Relaxed crystal structures

KYCu2P2 (P-3m1), relaxed in r2SCAN:
{"group": "P-3m1", "cell": {"a": 3.998, "c": 8.7}, "sites": [["K", "1a", 0, 0, 0], ["Y", "1b", 0, 0, 0.5], ["Cu", "2d", "1/3", "2/3", 0.2836], ["P", "2d", "1/3", "2/3", 0.7073]]}

CsYCu2P2 (P-3m1), relaxed in BEEF-vdW:
{"group": "P-3m1", "cell": {"a": 4.068, "c": 9.418}, "sites": [["Cs", "1a", 0, 0, 0], ["Y", "1b", 0, 0, 0.5], ["Cu", "2d", "1/3", "2/3", 0.302], ["P", "2d", "1/3", "2/3", 0.6884]]}

CsZrNi2P2 (P-3m1), relaxed in r2SCAN:
{"group": "P-3m1", "cell": {"a": 3.815, "c": 9.339}, "sites": [["Cs", "1a", 0, 0, 0], ["Zr", "1b", 0, 0, 0.5], ["Ni", "2d", "1/3", "2/3", 0.314], ["P", "2d", "1/3", "2/3", 0.6856]]}

CsNaBe2P2 (P-3m1), relaxed in BEEF-vdW:
{"group": "P-3m1", "cell": {"a": 3.746, "c": 10.275}, "sites": [["Cs", "1a", 0, 0, 0], ["Na", "1b", 0, 0, 0.5], ["Be", "2d", "1/3", "2/3", 0.292], ["P", "2d", "1/3", "2/3", 0.7122]]}

YCu2TlP2 (P-3m1), relaxed in BEEF-vdW:
{"group": "P-3m1", "cell": {"a": 3.987, "c": 8.915}, "sites": [["Tl", "1a", 0, 0, 0], ["Y", "1b", 0, 0, 0.5], ["Cu", "2d", "1/3", "2/3", 0.2738], ["P", "2d", "1/3", "2/3", 0.6979]]}

YCu2TlP2 (P-3m1), relaxed in r2SCAN:
{"group": "P-3m1", "cell": {"a": 3.935, "c": 8.791}, "sites": [["Tl", "1a", 0, 0, 0], ["Y", "1b", 0, 0, 0.5], ["Cu", "2d", "1/3", "2/3", 0.2687], ["P", "2d", "1/3", "2/3", 0.703]]}

YCu2PbP2 (P-3m1), relaxed in r2SCAN:
{"group": "P-3m1", "cell": {"a": 3.914, "c": 8.523}, "sites": [["Pb", "1a", 0, 0, 0], ["Y", "1b", 0, 0, 0.5], ["Cu", "2d", "1/3", "2/3", 0.2517], ["P", "2d", "1/3", "2/3", 0.7086]]}

ScCu2TlP2 (P-3m1), relaxed in r2SCAN:
{"group": "P-3m1", "cell": {"a": 3.865, "c": 8.579}, "sites": [["Tl", "1a", 0, 0, 0], ["Sc", "1b", 0, 0, 0.5], ["Cu", "2d", "1/3", "2/3", 0.2816], ["P", "2d", "1/3", "2/3", 0.6897]]}

ScCu2PbP2 (P-3m1), relaxed in r2SCAN:
{"group": "P-3m1", "cell": {"a": 3.842, "c": 8.329}, "sites": [["Pb", "1a", 0, 0, 0], ["Sc", "1b", 0, 0, 0.5], ["Cu", "2d", "1/3", "2/3", 0.2628], ["P", "2d", "1/3", "2/3", 0.6935]]}

YCu2InP2 (P-3m1), relaxed in r2SCAN:
{"group": "P-3m1", "cell": {"a": 3.909, "c": 8.48}, "sites": [["In", "1a", 0, 0, 0], ["Y", "1b", 0, 0, 0.5], ["Cu", "2d", "1/3", "2/3", 0.2478], ["P", "2d", "1/3", "2/3", 0.708]]}

YCu2HgP2 (P-3m1), relaxed in r2SCAN:
{"group": "P-3m1", "cell": {"a": 3.914, "c": 8.329}, "sites": [["Hg", "1a", 0, 0, 0], ["Y", "1b", 0, 0, 0.5], ["Cu", "2d", "1/3", "2/3", 0.2384], ["P", "2d", "1/3", "2/3", 0.7073]]}

YPt2TlP2 (P-3m1), relaxed in r2SCAN:
{"group": "P-3m1", "cell": {"a": 3.984, "c": 9.124}, "sites": [["Tl", "1a", 0, 0, 0], ["Y", "1b", 0, 0, 0.5], ["Pt", "2d", "1/3", "2/3", 0.2643], ["P", "2d", "1/3", "2/3", 0.703]]}
